Relaxed point defects in SrCaMgP2 (Cmc21)

Each is one defect in a periodic cell, named by the atoms that it adds and removes. Nearby atoms may have rearranged, and its site needn't be the most stable one. Unless it was free, the lattice is the bulk crystal's, which may come from another functional.

Na in place of one Ca atom (Ca19Mg20NaP40Sr20, charge -1), relaxed in r2SCAN+rVV10:
100
Lattice="0 0 -13.9344 10.6586 8.2881 -6.9672 10.6586 -8.2881 -6.9672" pbc="T T T"
P 19.152 -0.981 -24.164
P 17.059 2.78 -23.939
Mg 14.923 1.576 -23.284
Mg 19.223 1.562 -23.34
Ca 12.792 -0.502 -22.159
Ca 17.061 -0.491 -22.161
Sr 12.792 3.335 -20.846
Sr 10.658 -5.063 -20.7
P 10.659 0.94 -20.715
P 19.19 0.949 -20.729
P 14.917 0.951 -20.716
P 10.656 5.479 -20.497
P 12.789 -2.795 -20.448
P 17.055 -2.784 -20.444
Mg 10.658 -1.59 -19.798
Mg 14.921 -1.576 -19.8
Mg 19.194 -1.568 -19.796
Ca 8.528 0.5 -18.681
Ca 12.791 0.499 -18.679
Ca 17.06 0.502 -18.683
Na 10.661 -7.776 -18.64
Sr 8.529 -3.314 -17.357
Sr 12.793 -3.314 -17.357
Sr 6.4 4.972 -17.37
Sr 10.663 4.984 -17.399
Sr 14.921 4.971 -17.37
P 6.396 -0.944 -17.236
P 10.659 -0.935 -17.234
P 14.925 -0.944 -17.236
P 19.188 -0.935 -17.232
P 10.661 -5.443 -16.973
P 8.529 2.785 -16.97
P 12.793 2.784 -16.968
P 17.051 2.793 -16.978
Mg 6.393 1.576 -16.316
Mg 10.659 1.583 -16.313
Mg 14.926 1.575 -16.315
Mg 19.174 1.582 -16.292
Ca 4.261 -0.512 -15.19
Ca 8.526 -0.496 -15.193
Ca 12.793 -0.497 -15.195
Ca 17.059 -0.512 -15.189
Ca 10.66 7.782 -15.228
Sr 6.398 -4.964 -13.888
Sr 10.658 -4.968 -13.923
Sr 14.919 -4.964 -13.887
Sr 4.266 3.315 -13.89
Sr 8.531 3.326 -13.886
Sr 12.786 3.327 -13.885
Sr 17.051 3.315 -13.887
P 2.177 0.94 -13.758
P 19.14 0.94 -13.758
P 6.401 0.945 -13.75
P 10.658 0.944 -13.749
P 14.914 0.944 -13.75
P 4.25 -2.775 -13.467
P 8.527 -2.784 -13.477
P 12.787 -2.785 -13.478
P 17.067 -2.776 -13.467
P 10.658 5.502 -13.482
Mg 6.395 -1.58 -12.823
Mg 10.658 -1.578 -12.824
Mg 14.922 -1.581 -12.825
Mg 2.081 -1.534 -12.788
Mg 19.236 -1.533 -12.788
Ca 10.659 -7.764 -11.704
Ca 4.263 0.486 -11.71
Ca 8.526 0.501 -11.712
Ca 12.792 0.5 -11.71
Ca 17.055 0.484 -11.711
Sr 8.54 -3.327 -10.383
Sr 12.781 -3.327 -10.383
Sr 6.401 4.969 -10.403
Sr 10.66 4.992 -10.378
Sr 14.92 4.969 -10.402
P 6.408 -0.945 -10.26
P 10.659 -0.938 -10.264
P 14.914 -0.946 -10.262
P 2.17 -0.98 -10.231
P 4.262 2.781 -10.004
P 8.529 2.791 -10
P 12.792 2.791 -9.999
P 10.661 -5.508 -9.943
Mg 2.097 1.563 -9.404
Mg 6.397 1.576 -9.348
Mg 10.659 1.583 -9.341
Ca 4.258 -0.492 -8.227
Ca 8.528 -0.5 -8.223
Ca 10.66 7.83 -8.188
Sr 8.526 3.33 -6.913
P 2.127 0.949 -6.793
P 6.396 0.951 -6.781
P 4.26 -2.783 -6.51
P 8.526 -2.795 -6.514
Mg 2.123 -1.568 -5.862
Mg 6.396 -1.576 -5.866
Ca 4.259 0.501 -4.748
P 2.133 -0.935 -3.297
P 4.27 2.794 -3.047
Mg 2.146 1.582 -2.358
